Relaxed structures from a DFT study of interstitial H in a stack of amorphous HfO2 between TaN(001) electrodes with 4.8 more O per nm²

They can include metastable forms and reference structures, such as a clean host or a free molecule. Learned potentials proposed many of the starting structures, and made any amorphous part.

A periodic cell (HHf57N65O126Ta65), relaxed in r2SCAN:
314
Lattice="11.2093 0 0 0 11.2093 0 -0.2153 0.2225 28.7962" pbc="T T T"
Ta 10.741 0.129 0.02
Ta 7.077 6.257 0.035
Ta 3.621 1.12 0.056
N 5.801 1.309 0.057
Ta 7.858 1.891 0.082
Ta 1.026 2.756 0.124
Ta 5.493 3.568 0.087
Ta 9.693 4.257 0.141
Ta 1.93 9.742 0.085
N 4.115 10.145 0.126
N 8.324 10.78 0.102
N 3.241 3.218 0.188
N 0.563 4.867 0.235
N 5 5.706 0.173
N 9.232 6.565 0.231
N 6.799 8.342 0.199
N 11.002 9.215 0.178
N 2.307 7.609 0.258
N 2.817 5.403 1.562
N 0.168 7.033 2.021
N 6.173 10.372 2.036
Ta 1.586 0.498 2.085
Ta 10.242 2.339 2.087
Ta 7.568 3.895 2.067
N 4.53 7.967 2.111
N 8.937 8.742 2.078
N 3.679 1.248 2.151
N 10.556 0.088 2.338
Ta 5.875 1.324 2.322
N 8.089 1.734 2.272
Ta 3.151 3.448 2.318
N 5.377 3.552 2.319
N 7.015 6.058 2.252
N 2.013 9.499 2.296
Ta 4.044 10.223 2.268
Ta 8.278 10.763 2.26
N 1.131 2.737 2.402
N 9.759 4.459 2.432
Ta 0.81 4.983 2.366
Ta 4.811 5.726 2.394
Ta 9.167 6.623 2.375
Ta 2.39 7.321 2.365
Ta 6.768 8.298 2.357
Ta 11.107 9.163 2.364
N 1.573 0.596 4.304
Ta 3.71 0.873 4.276
N 10.079 2.189 4.314
N 7.484 3.968 4.332
Ta 0.331 7.019 4.284
Ta 4.519 7.763 4.346
Ta 7.899 1.771 4.442
Ta 7.245 6.216 4.436
Ta 8.736 8.599 4.39
Ta 6.32 10.595 4.359
N 8.543 10.826 4.396
N 3.141 3.06 4.523
Ta 5.226 3.687 4.52
Ta 2.845 5.324 4.538
N 10.878 9.079 4.539
Ta 1.825 9.671 4.495
N 4.107 9.967 4.539
Ta 10.667 0.093 4.621
N 5.723 1.543 4.57
N 0.641 4.868 4.611
N 9.453 6.516 4.551
N 2.403 7.551 4.639
N 6.571 8.39 4.628
Ta 1.005 2.66 4.652
Ta 9.691 4.373 4.681
N 5.063 5.777 4.708
N 3.519 0.93 6.498
N 6.285 10.578 6.54
Ta 1.379 0.668 6.613
N 7.904 1.777 6.607
Ta 10.102 2.41 6.629
Ta 7.745 3.994 6.579
N 0.234 7.025 6.636
N 4.436 7.909 6.602
N 8.804 8.709 6.629
Ta 8.453 10.765 6.585
Ta 3.381 3.092 6.73
N 5.567 3.671 6.673
N 7.154 6.169 6.668
Ta 9.327 6.705 6.726
Ta 11.003 9.279 6.693
N 1.982 9.738 6.658
Ta 5.629 1.479 6.776
Ta 0.584 4.746 6.763
N 2.768 5.314 6.757
Ta 4.178 10.086 6.833
N 10.467 0.231 6.944
Ta 2.303 7.567 6.882
Ta 6.556 8.356 6.858
N 1.117 2.752 6.956
Ta 4.976 5.77 6.992
N 9.749 4.569 7.056
N 8.395 10.805 8.693
N 1.542 0.519 8.754
Ta 3.777 0.925 8.813
Ta 8.031 2.008 8.756
N 10.122 2.354 8.767
N 7.605 4.046 8.781
Ta 6.311 10.329 8.796
N 5.93 1.408 8.943
N 3.116 3.046 8.855
Ta 5.298 3.619 8.906
N 0.691 5.054 8.857
Ta 7.173 6.141 8.901
N 9.287 6.754 8.854
Ta 4.611 7.818 8.945
N 10.922 9.199 8.933
Ta 2.003 9.53 8.903
Ta 2.866 5.225 9
Ta 0.415 7.212 8.971
N 2.558 7.36 9.054
N 6.895 8.277 9.055
N 4.128 9.941 9.055
Ta 10.41 11.173 9.157
N 5.017 5.714 9.311
Ta 0.937 2.446 9.471
Ta 9.798 4.457 9.483
Ta 8.815 8.716 9.674
O 11.095 0.98 10.672
O 7.942 1.854 10.711
H 8.793 3.811 10.803
O 6.225 10.497 10.791
O 4.032 0.753 10.889
O 5.196 3.404 10.863
O 11.112 3.582 10.86
O 2.679 4.931 10.939
O 7.238 5.892 10.882
O 9.474 10.275 10.87
O 0.781 7.22 11.014
O 2.236 9.639 10.959
O 1.925 2.192 11.14
O 9.949 5.662 11.106
O 4.704 7.879 11.067
Hf 6.014 1.3 11.355
O 8.496 8.119 11.453
Hf 5.341 5.979 11.579
Hf 4.273 9.944 11.593
Hf 0.719 5.299 11.944
Hf 3.418 3.143 12.237
Hf 8.839 2.662 12.435
Hf 0.836 0.933 12.477
Hf 8.693 6.295 12.542
Hf 1.383 8.54 12.517
O 0.228 10.225 12.684
Hf 9.379 9.603 12.793
O 7.488 1.256 12.924
O 5.132 2.361 13.033
O 7.888 4.368 12.973
O 4.356 4.938 13.023
O 5.295 10.98 13.023
O 6.531 6.697 13.075
O 1.873 4.087 13.249
O 10.365 7.902 13.183
O 10.545 1.921 13.296
O 3.233 9.179 13.28
O 2.575 1.386 13.393
O 1.664 6.613 13.369
O 10.547 5.367 13.53
O 7.747 8.973 14.116
Hf 5.966 1.101 14.308
O 9.414 10.865 14.387
Hf 3.023 5.253 14.563
O 8.61 2.716 14.696
O 4.297 6.997 14.676
O 8.468 6.293 14.804
Hf 6.337 7.592 14.828
O 1.224 8.635 14.819
Hf -0.085 6.789 14.869
Hf 7.48 4.348 15
O 0.681 0.449 15.112
O 3.34 3.245 15.175
Hf 2.534 1.248 15.398
Hf 9.995 1.445 15.382
Hf 3.305 8.585 15.358
O 4.451 0.707 15.622
O 5.215 9.256 15.689
O 7.08 0.207 15.765
O 6.135 3.068 15.852
O 1.676 6.243 15.865
O 10.07 8.399 15.867
Hf 8.364 9.826 15.895
O 6.344 5.928 16.095
O -0.043 2.86 16.237
Hf 0.411 9.854 16.188
O 2.543 10.331 16.492
O 10.553 5.765 16.711
O 7.419 8.137 16.665
O 3.782 5.178 16.779
O 9.914 10.893 16.799
O 8.419 4.375 16.871
Hf 8.636 6.509 16.907
Hf 4.342 3.253 16.969
Hf 5.522 10.794 17.07
O 2.686 2.027 17.268
O 3.545 7.703 17.266
O 8.992 1.87 17.454
Hf 10.415 3.914 17.644
O 5.451 1.619 17.848
Hf 2.15 6.246 17.864
Hf 5.285 6.43 17.863
O 0.885 8.875 17.903
O 7.265 10.251 17.933
Hf 7.259 2.795 18.076
O 0.809 0.477 18.158
O 5.759 4.298 18.392
O 1.274 4.361 18.406
O 9.476 7.616 18.385
Hf 10.052 0.489 18.718
O 7.366 6.33 18.654
Hf 2.332 10.297 18.736
O 4.478 10.64 18.813
Hf 1.711 2.316 18.996
O 10.883 2.466 19.14
O 5.656 8.118 19.106
Hf 7.694 8.567 19.069
O 3.672 3.108 19.241
O 3.777 5.952 19.183
O 8.532 3.734 19.36
O 9.406 9.888 19.446
O 1.019 6.8 19.526
Hf 10.908 8.415 19.598
Hf 4.731 1.344 19.836
O 6.817 1.663 19.8
O 2.697 0.821 19.984
O 0.773 10.089 20.133
O 2.968 8.998 20.161
O 10.339 5.035 20.344
O 9.196 1.2 20.423
Hf 4.562 4.525 20.39
Hf 8.246 5.46 20.409
O 8.52 7.436 20.743
Hf 4.878 9.083 20.798
Hf 10.04 2.965 20.994
O 7.08 9.501 20.953
Hf 1.121 5.412 21.057
O 6.378 4.952 21.238
Hf 7.512 0.392 21.284
O 1.023 3.209 21.256
O 5.338 11.302 21.361
O 4.909 2.757 21.505
O 3.114 5.024 21.661
O 10.912 8.434 21.741
O 4.834 7.417 21.831
Hf 1.73 9.522 21.884
O 8.606 4.177 22.126
O 1.934 7.236 22.127
Hf 8.654 8.627 22.386
O 3.635 9.918 22.415
O 8.964 10.64 22.411
O 0.907 11.252 22.63
O 7.243 1.704 22.717
O 10.412 1.933 22.669
Hf 6.343 3.528 22.84
O 0.16 5.37 22.781
Hf 3.747 6.432 23.15
O 9.373 6.892 23.177
Hf 4.472 0.298 23.32
Hf 1.095 2.354 23.285
Hf 0.329 7.376 23.514
Hf 10.407 11.129 23.721
O 2.855 1.387 23.914
O 4.841 4.734 23.873
Hf 9.449 4.907 23.86
O 7.434 8.43 24.013
O 1.509 9.024 24.043
O 6.26 10.844 24.005
O 10.071 9.073 24.209
O 5.311 2.144 24.339
O 2.138 3.799 24.328
O 4.57 7.936 24.532
O 7.592 3.491 24.556
O 10.774 3.562 24.646
O 2.167 6.605 24.618
O 9.073 1.016 24.804
O 0.512 1.14 24.983
Hf 7.131 1.335 25.041
O 8.1 5.845 25.013
O 3.798 10.429 25.019
O 10.702 6.271 25.094
Hf 8.968 7.665 25.326
Hf 6.067 9.28 25.301
Hf 3.933 3.412 25.369
Hf 2.874 8.42 25.516
Hf 0.996 4.893 25.678
Hf 2.273 0.379 25.756
Hf 10.075 2.26 26.295
Hf 7.377 4.502 26.407
O 7.837 8.947 26.53
O 6.346 11.17 26.51
O 2.875 4.711 26.587
O 3.385 1.71 26.676
O 7.825 2.246 26.786
O 5.396 3.795 26.769
O 9.406 4.334 26.835
O 1.922 9.852 26.796
O 0.65 3.205 26.904
O 10.323 0.342 26.95
O 6.77 6.398 26.968
O 1.034 6.489 27.093
O 3.516 7.23 27.08
O 10.033 7.996 27.064
O 5.067 9.111 27.078
Ta 2.619 5.82 28.279
Ta 5.992 10.579 28.342
Ta 8.694 8.905 28.381
N 1.357 0.913 28.567
N 9.82 2.384 28.641
N 7.348 4.316 28.635
Ta -0.04 7.262 28.603
Ta 4.352 8.105 28.693

A periodic cell (HHf57N65O126Ta65), relaxed in r2SCAN:
314
Lattice="11.2093 0 0 0 11.2093 0 -0.2153 0.2225 28.7962" pbc="T T T"
Ta 10.79 0.153 0.025
Ta 3.642 1.161 0.025
N 5.845 1.362 0.069
Ta 7.89 1.93 0.076
Ta 1.105 2.782 0.101
Ta 5.527 3.647 0.065
Ta 9.734 4.297 0.13
N 5.12 5.782 0.126
Ta 7.272 6.311 0.084
Ta 2.016 9.787 0.066
N 4.172 10.201 0.112
N 8.367 10.84 0.102
N 3.306 3.273 0.153
N 0.634 4.91 0.212
N 9.368 6.612 0.247
N 2.369 7.67 0.245
N 6.861 8.377 0.203
N 11.076 9.24 0.183
N 2.904 5.457 1.527
Ta 1.658 0.598 2.023
Ta 7.673 3.947 2.045
N 0.272 7.083 2.04
N 6.258 10.415 2.039
N 3.746 1.301 2.135
Ta 10.301 2.41 2.086
N 4.606 8.014 2.089
N 8.999 8.804 2.06
N 10.615 0.168 2.301
Ta 5.929 1.388 2.321
N 8.155 1.782 2.256
Ta 3.24 3.497 2.296
N 5.472 3.61 2.287
Ta 0.907 5.029 2.335
N 7.112 6.083 2.259
Ta 6.843 8.321 2.345
N 2.083 9.585 2.258
Ta 4.134 10.282 2.276
Ta 8.349 10.805 2.275
N 1.21 2.805 2.359
N 9.852 4.542 2.421
Ta 4.894 5.78 2.358
Ta 9.282 6.703 2.376
Ta 2.472 7.364 2.356
Ta 11.16 9.228 2.392
N 1.682 0.714 4.226
Ta 3.8 0.94 4.258
N 10.126 2.234 4.298
N 7.575 4.038 4.328
Ta 0.296 7.175 4.306
Ta 4.61 7.843 4.321
Ta 7.929 1.825 4.411
Ta 7.267 6.318 4.388
Ta 8.833 8.737 4.381
Ta 6.371 10.655 4.352
N 8.612 10.934 4.43
Ta 10.805 0.176 4.545
N 3.241 3.139 4.512
Ta 5.348 3.758 4.487
N 0.69 5.006 4.546
Ta 2.893 5.391 4.476
Ta 1.878 9.755 4.45
N 4.16 10.03 4.539
N 5.787 1.604 4.599
Ta 1.063 2.784 4.569
N 9.442 6.595 4.613
N 2.437 7.617 4.565
N 6.673 8.477 4.647
Ta 9.776 4.429 4.653
N 5.107 5.838 4.69
N 10.938 9.222 4.678
Ta 1.495 0.694 6.541
N 3.609 1.018 6.493
N 6.314 10.652 6.545
N 7.978 1.835 6.592
Ta 10.159 2.501 6.576
Ta 7.823 4.044 6.599
N 7.176 6.237 6.637
N 4.532 8.003 6.591
N 8.88 8.818 6.64
N 2.084 9.775 6.637
Ta 8.427 10.829 6.612
N 10.517 0.252 6.745
Ta 3.44 3.177 6.726
N 5.636 3.765 6.67
Ta 0.711 4.822 6.707
N 2.828 5.399 6.671
N 0.331 7.069 6.676
Ta 5.694 1.582 6.802
N 1.19 2.789 6.839
Ta 9.332 6.821 6.809
Ta 2.442 7.646 6.761
Ta 6.641 8.406 6.869
Ta 11.122 9.248 6.923
Ta 4.25 10.172 6.871
N 9.852 4.673 6.993
Ta 4.96 5.826 6.966
N 1.62 0.635 8.719
Ta 8.15 2.167 8.742
N 10.235 2.408 8.69
N 8.473 10.94 8.746
Ta 3.836 0.983 8.823
N 7.717 4.195 8.785
N 0.756 5.029 8.847
Ta 7.35 6.289 8.801
Ta 6.363 10.424 8.81
Ta 10.582 0.096 8.87
N 3.125 3.134 8.856
Ta 5.256 3.707 8.88
N 2.465 7.496 8.883
Ta 4.616 7.868 8.913
Ta 1.863 9.688 8.914
N 6.027 1.531 8.965
Ta 2.94 5.324 8.965
N 9.39 6.783 8.97
Ta 0.268 7.268 8.964
N 6.974 8.4 9.071
N 4.086 9.995 9.057
N 5.14 5.801 9.248
N 10.833 9.275 9.184
Ta 9.936 4.524 9.349
Ta 1.009 2.559 9.447
Ta 8.852 8.924 9.876
O 11.074 0.915 10.603
O 8.023 2.309 10.776
O 11.086 3.558 10.825
H 7.312 4.737 10.827
O 6.182 10.606 10.785
O 4.08 0.873 10.938
O 5.19 3.5 10.9
O 2.949 5.249 10.949
O 7.166 5.691 10.927
O 0.66 7.128 11.008
O 4.632 7.89 11.046
O 2.123 9.717 10.973
O 1.926 2.23 11.128
O 9.716 5.363 11.125
Hf 6.117 1.406 11.227
O 9.068 10.301 11.192
Hf 5.069 5.891 11.55
O 8.506 7.965 11.521
Hf 4.203 9.917 11.537
Hf 0.673 5.232 11.975
Hf 3.482 2.956 12.301
Hf 0.791 0.831 12.36
Hf 1.28 8.478 12.51
Hf 8.848 2.509 12.636
Hf 8.639 6.216 12.612
O 0.134 10.156 12.731
O 7.52 1.026 12.836
O 5.221 2.131 13.025
O 7.879 4.247 13.023
O 6.452 6.63 13.037
Hf 9.288 9.514 12.981
O 1.892 4.026 13.144
O 4.393 4.773 13.096
O 5.25 10.537 13.116
O 10.332 7.795 13.235
O 3.099 9.094 13.244
O 2.541 1.238 13.343
O 10.591 1.806 13.342
O 1.619 6.545 13.365
O 10.53 5.278 13.522
Hf 5.974 0.703 14.196
O 7.676 8.943 14.213
Hf 2.99 5.169 14.549
O 4.225 6.927 14.631
O 9.452 10.756 14.598
O 8.56 2.56 14.743
O 8.44 6.21 14.815
Hf 6.264 7.515 14.801
Hf 11.078 6.705 14.911
O 1.146 8.536 14.853
Hf 7.429 4.261 15.047
O 3.351 3.146 15.087
O 0.647 0.416 15.252
Hf 3.245 8.526 15.322
Hf 2.532 1.157 15.362
O 4.456 0.641 15.578
Hf 9.979 1.381 15.578
O 5.147 9.178 15.699
O 7.039 11.322 15.816
O 1.612 6.102 15.852
O 9.988 8.285 15.918
O 6.168 3.01 15.989
O 6.272 5.838 16.055
Hf 8.308 9.736 16.061
Hf 0.336 9.801 16.184
O -0.098 2.868 16.306
O 2.528 10.259 16.477
O 3.728 5.086 16.745
O 7.321 8.029 16.684
O 10.517 5.72 16.797
Hf 4.338 3.184 16.942
O 8.392 4.322 16.874
Hf 8.598 6.459 16.926
O 9.868 10.757 17.007
Hf 5.44 10.721 17.088
O 2.671 1.99 17.202
O 3.465 7.609 17.223
O 8.99 1.8 17.489
Hf 10.333 3.864 17.759
Hf 5.225 6.359 17.843
O 5.379 1.52 17.862
Hf 2.083 6.159 17.851
O 0.812 8.857 17.915
O 7.165 10.133 17.965
O 0.833 0.477 18.073
Hf 7.229 2.685 18.056
O 5.709 4.234 18.404
O 9.393 7.573 18.438
O 1.233 4.303 18.451
O 7.301 6.264 18.655
Hf 2.259 10.285 18.703
O 4.407 10.545 18.847
Hf 10.167 0.289 18.927
Hf 1.689 2.274 18.924
O 5.546 8.035 19.124
O 10.876 2.363 19.202
O 3.631 3.048 19.22
O 3.712 5.883 19.151
Hf 7.582 8.469 19.153
O 8.502 3.663 19.333
O 0.959 6.753 19.509
Hf 10.849 8.355 19.593
O 9.262 9.778 19.582
O 6.771 1.583 19.794
Hf 4.68 1.301 19.851
O 2.639 0.782 19.966
O 0.544 10.207 20.052
O 2.77 8.998 20.177
O 10.29 4.973 20.301
Hf 4.51 4.47 20.373
Hf 8.178 5.385 20.399
O 9.154 1.133 20.463
O 8.389 7.342 20.81
Hf 4.742 9.077 20.776
Hf 9.999 2.905 21.018
O 6.954 9.431 20.997
Hf 1.07 5.379 21.064
O 6.316 4.904 21.23
Hf 7.455 0.327 21.297
O 0.95 3.197 21.331
O 5.267 11.258 21.371
O 4.854 2.713 21.495
O 3.063 4.994 21.641
O 10.874 8.418 21.721
O 4.724 7.415 21.808
Hf 1.598 9.561 21.886
O 8.551 4.136 22.108
O 1.856 7.186 22.134
Hf 8.557 8.575 22.434
O 3.517 9.927 22.399
O 8.886 10.589 22.457
O 0.791 11.26 22.608
O 7.186 1.674 22.698
O 10.325 1.922 22.714
Hf 6.291 3.497 22.846
O 0.08 5.361 22.771
Hf 3.663 6.421 23.124
O 9.33 6.869 23.19
Hf 4.407 0.284 23.324
Hf 1.017 2.34 23.314
Hf 0.241 7.363 23.529
Hf 9.432 4.859 23.821
Hf 10.335 11.06 23.779
O 2.776 1.343 23.908
O 4.791 4.728 23.853
O 7.34 8.357 24.05
O 1.419 9.038 24.011
O 6.215 10.84 23.998
O 9.974 9.015 24.234
O 5.248 2.134 24.325
O 2.101 3.792 24.339
O 4.497 7.94 24.515
O 7.545 3.411 24.558
O 10.763 3.53 24.646
O 2.087 6.607 24.61
O 9.027 0.974 24.828
O 7.979 5.743 24.853
O 0.467 1.091 25.01
Hf 7.092 1.332 25.042
O 3.766 10.418 25.029
O 10.62 6.23 25.113
Hf 6.013 9.302 25.302
Hf 3.913 3.454 25.366
Hf 8.82 7.553 25.395
Hf 2.801 8.404 25.492
Hf 0.957 4.895 25.692
Hf 2.254 0.401 25.786
Hf 10.068 2.241 26.301
Hf 7.408 4.496 26.388
O 7.846 9.066 26.498
O 6.297 11.217 26.518
O 2.857 4.754 26.564
O 3.408 1.744 26.653
O 5.41 3.871 26.749
O 7.842 2.258 26.79
O 9.432 4.342 26.802
O 1.92 9.845 26.791
O 0.662 3.197 26.886
O 7.213 6.511 26.95
O 10.288 0.326 26.965
O 3.533 7.256 27.045
O 10.018 8.048 27.036
O 1.034 6.577 27.065
O 5.118 9.107 27.104
Ta 2.629 5.88 28.252
Ta 8.704 9.004 28.337
Ta 6.036 10.612 28.356
N 1.383 0.924 28.484
N 9.871 2.408 28.648
N 7.383 4.345 28.617
Ta -0.034 7.34 28.568
Ta 4.376 8.115 28.684

A periodic cell (HHf57N65O126Ta65), relaxed in r2SCAN:
314
Lattice="11.2093 0 0 0 11.2093 0 -0.2153 0.2225 28.7962" pbc="T T T"
Ta 10.72 0.136 0.015
Ta 7.025 6.263 0.01
Ta 3.609 1.121 0.055
N 5.783 1.306 0.05
Ta 7.839 1.895 0.08
Ta 1.006 2.763 0.12
Ta 5.481 3.557 0.082
Ta 9.67 4.26 0.134
Ta 1.9 9.754 0.08
N 4.1 10.145 0.127
N 8.3 10.792 0.101
N 3.224 3.218 0.185
N 0.535 4.871 0.221
N 4.977 5.702 0.174
N 9.189 6.571 0.217
N 2.284 7.617 0.244
N 6.782 8.349 0.187
N 10.981 9.225 0.159
N 2.794 5.405 1.555
N 0.137 7.047 2.002
N 6.154 10.367 2.048
Ta 1.546 0.505 2.075
N 3.643 1.242 2.147
Ta 10.221 2.338 2.078
Ta 7.545 3.91 2.061
N 4.506 7.967 2.107
N 8.915 8.763 2.065
N 10.521 0.094 2.334
Ta 5.844 1.332 2.321
N 8.059 1.752 2.283
Ta 3.122 3.449 2.313
N 5.353 3.557 2.321
N 7.01 6.058 2.256
Ta 9.15 6.646 2.345
Ta 2.36 7.325 2.345
Ta 6.749 8.291 2.347
Ta 11.098 9.185 2.345
N 2.006 9.515 2.293
Ta 4.03 10.226 2.268
Ta 8.243 10.783 2.252
N 1.103 2.74 2.4
N 9.735 4.458 2.426
Ta 0.777 4.991 2.353
Ta 4.787 5.724 2.392
N 1.551 0.596 4.299
Ta 3.706 0.886 4.268
N 10.063 2.194 4.306
N 7.467 3.992 4.332
Ta 0.338 7.012 4.285
Ta 4.507 7.766 4.314
Ta 8.697 8.583 4.376
Ta 6.278 10.606 4.368
N 8.499 10.826 4.387
Ta 7.885 1.802 4.463
N 3.11 3.07 4.518
Ta 5.205 3.666 4.532
Ta 2.815 5.33 4.514
Ta 7.207 6.223 4.48
N 9.449 6.494 4.463
N 10.842 9.064 4.491
Ta 1.782 9.677 4.498
Ta 10.625 0.089 4.615
N 5.719 1.549 4.588
N 0.617 4.846 4.584
N 2.401 7.569 4.591
N 6.534 8.413 4.611
N 4.065 9.978 4.552
Ta 0.983 2.649 4.664
Ta 9.679 4.354 4.679
N 5.029 5.773 4.712
N 3.48 0.953 6.486
Ta 1.355 0.675 6.609
N 7.866 1.769 6.62
Ta 10.078 2.409 6.623
Ta 7.713 3.974 6.592
Ta 9.237 6.674 6.604
N 0.234 7.072 6.583
N 4.446 7.938 6.609
N 8.746 8.703 6.596
Ta 10.927 9.295 6.632
N 6.238 10.563 6.558
Ta 8.453 10.786 6.58
Ta 3.329 3.1 6.729
N 5.526 3.664 6.695
Ta 0.544 4.826 6.747
N 2.726 5.302 6.723
N 7.078 6.151 6.682
N 1.895 9.717 6.656
Ta 5.59 1.464 6.798
Ta 2.389 7.546 6.808
Ta 6.52 8.347 6.844
Ta 4.072 10.106 6.839
N 10.462 0.238 6.966
N 1.068 2.785 6.97
Ta 4.907 5.762 6.992
N 9.715 4.562 7.051
N 8.367 10.79 8.699
N 1.527 0.472 8.771
Ta 3.749 0.89 8.815
Ta 8.043 1.994 8.761
N 10.132 2.33 8.766
N 7.585 4.029 8.775
N 0.607 5.22 8.804
N 9.221 6.732 8.762
N 10.957 9.143 8.844
Ta 6.27 10.322 8.802
N 3.064 3.058 8.857
Ta 5.201 3.608 8.902
Ta 7.196 6.148 8.875
Ta 4.56 7.745 8.948
Ta 2.104 9.54 8.87
N 5.928 1.414 8.953
Ta 2.837 5.321 8.962
N 2.325 7.397 8.953
N 6.846 8.26 9.034
N 4.175 9.892 9.092
Ta 10.4 11.182 9.154
N 5.037 5.68 9.319
Ta 9.847 4.404 9.408
Ta 0.036 7.119 9.425
Ta 0.969 2.392 9.451
Ta 8.831 8.738 9.677
O 11.088 0.984 10.682
O 7.945 1.924 10.723
O -0.026 3.634 10.803
O 6.259 10.488 10.796
O 4.052 0.726 10.901
O 5.166 3.395 10.871
H 8.904 3.956 10.89
O 2.687 4.963 10.928
O 7.285 5.884 10.863
O 10.156 5.895 10.904
O 9.514 10.267 10.87
O 2.273 9.643 10.984
O 1.947 2.178 11.15
O 0.913 7.263 11.131
O 4.676 7.83 11.073
Hf 6.029 1.294 11.344
O 8.453 8.142 11.474
Hf 5.365 5.953 11.575
Hf 4.303 9.929 11.595
Hf 0.824 5.259 11.972
Hf 3.45 3.123 12.241
Hf 0.848 0.944 12.477
Hf 8.837 2.662 12.462
Hf 8.72 6.282 12.476
Hf 1.45 8.598 12.6
O 0.25 10.233 12.707
Hf 9.386 9.592 12.792
O 7.513 1.218 12.913
O 5.164 2.35 13.037
O 7.878 4.374 12.977
O 4.37 4.934 13.027
O 5.319 10.962 13.028
O 6.567 6.695 13.059
O 10.371 7.893 13.178
O 10.56 1.939 13.3
O 1.898 4.068 13.266
O 3.284 9.191 13.319
O 2.593 1.38 13.4
O 10.519 5.348 13.425
O 1.681 6.594 13.419
O 7.753 8.99 14.12
Hf 5.993 1.077 14.303
O 9.436 10.86 14.391
Hf 3.055 5.258 14.59
O 8.606 2.705 14.69
O 4.322 6.997 14.687
O 8.505 6.295 14.779
Hf -0.087 6.765 14.844
Hf 6.364 7.593 14.815
O 1.252 8.628 14.83
Hf 7.487 4.354 15.003
O 0.696 0.451 15.128
O 3.361 3.24 15.183
Hf 2.555 1.24 15.403
Hf 10.006 1.441 15.387
Hf 3.338 8.586 15.399
O 4.473 0.7 15.621
O 5.243 9.255 15.706
O 7.105 0.215 15.777
O 6.153 3.073 15.869
O 1.676 6.228 15.879
O 10.096 8.388 15.856
Hf 8.378 9.829 15.899
O 6.374 5.931 16.086
O -0.039 2.865 16.23
Hf 0.423 9.849 16.194
O 2.561 10.332 16.499
O 10.56 5.753 16.683
O 7.44 8.136 16.655
O 3.806 5.182 16.769
O 9.929 10.886 16.806
O 8.433 4.374 16.866
Hf 8.655 6.511 16.896
Hf 4.355 3.251 16.977
Hf 5.541 10.799 17.081
O 2.698 2.022 17.271
O 3.559 7.7 17.276
O 9.007 1.868 17.452
Hf 10.423 3.912 17.644
O 5.46 1.619 17.851
Hf 2.159 6.24 17.872
Hf 5.307 6.424 17.865
O 0.899 8.878 17.906
O 7.281 10.246 17.935
Hf 7.271 2.794 18.071
O 0.821 0.479 18.162
O 5.773 4.3 18.393
O 1.286 4.359 18.399
O 9.493 7.612 18.378
O 7.382 6.33 18.646
Hf 10.065 0.485 18.724
Hf 2.343 10.3 18.743
O 4.491 10.639 18.819
Hf 1.721 2.317 19
O 10.894 2.466 19.139
O 5.669 8.112 19.105
Hf 7.706 8.56 19.07
O 3.683 3.111 19.239
O 3.792 5.948 19.178
O 8.542 3.734 19.353
O 9.417 9.883 19.447
O 1.028 6.798 19.524
Hf 10.918 8.414 19.6
Hf 4.741 1.348 19.843
O 6.827 1.663 19.797
O 2.708 0.823 19.988
O 0.78 10.091 20.135
O 2.975 8.995 20.161
O 10.349 5.035 20.334
O 9.203 1.2 20.421
Hf 4.569 4.528 20.396
Hf 8.259 5.458 20.407
O 8.53 7.434 20.737
Hf 4.885 9.081 20.8
O 7.087 9.499 20.949
Hf 10.049 2.965 20.994
Hf 1.127 5.414 21.063
O 6.389 4.952 21.236
Hf 7.517 0.393 21.285
O 1.03 3.21 21.255
O 5.345 11.303 21.364
O 4.914 2.757 21.502
O 3.118 5.024 21.659
O 10.919 8.431 21.736
O 4.838 7.413 21.828
Hf 1.736 9.522 21.889
O 8.617 4.179 22.121
O 1.938 7.232 22.125
Hf 8.659 8.628 22.383
O 3.642 9.918 22.411
O 8.97 10.641 22.407
O 0.916 11.251 22.631
O 7.249 1.707 22.714
O 10.418 1.929 22.663
Hf 6.348 3.53 22.841
O 0.159 5.371 22.777
Hf 3.751 6.433 23.156
O 9.373 6.892 23.173
Hf 4.468 0.3 23.324
Hf 1.097 2.362 23.29
Hf 0.331 7.375 23.513
Hf 10.411 11.133 23.719
O 2.86 1.407 23.921
O 4.844 4.735 23.867
Hf 9.445 4.91 23.866
O 7.435 8.435 24.003
O 1.511 9.023 24.036
O 6.256 10.844 24.003
O 10.074 9.075 24.202
O 5.316 2.147 24.332
O 2.136 3.813 24.32
O 7.598 3.498 24.549
O 4.569 7.939 24.527
O 10.774 3.563 24.638
O 2.169 6.61 24.616
O 9.071 1.019 24.795
O 0.511 1.144 24.978
Hf 7.13 1.334 25.039
O 8.094 5.854 25.016
O 3.785 10.436 25.012
O 10.7 6.271 25.09
Hf 8.968 7.671 25.321
Hf 6.069 9.279 25.299
Hf 3.925 3.405 25.365
Hf 2.874 8.426 25.518
Hf 0.994 4.896 25.679
Hf 2.264 0.383 25.762
Hf 10.065 2.266 26.292
Hf 7.363 4.504 26.402
O 7.829 8.943 26.524
O 6.343 11.169 26.502
O 2.874 4.709 26.583
O 3.383 1.714 26.674
O 7.808 2.249 26.78
O 5.386 3.791 26.762
O 9.391 4.336 26.823
O 1.91 9.855 26.789
O 10.311 0.352 26.941
O 0.641 3.208 26.896
O 6.726 6.398 26.949
O 1.036 6.489 27.084
O 3.514 7.232 27.077
O 10.026 7.99 27.059
O 5.045 9.124 27.066
Ta 2.615 5.822 28.274
Ta 5.977 10.587 28.332
Ta 8.69 8.899 28.383
N 1.343 0.922 28.555
N 9.801 2.392 28.633
N 7.326 4.327 28.629
Ta -0.047 7.259 28.599
Ta 4.337 8.118 28.69
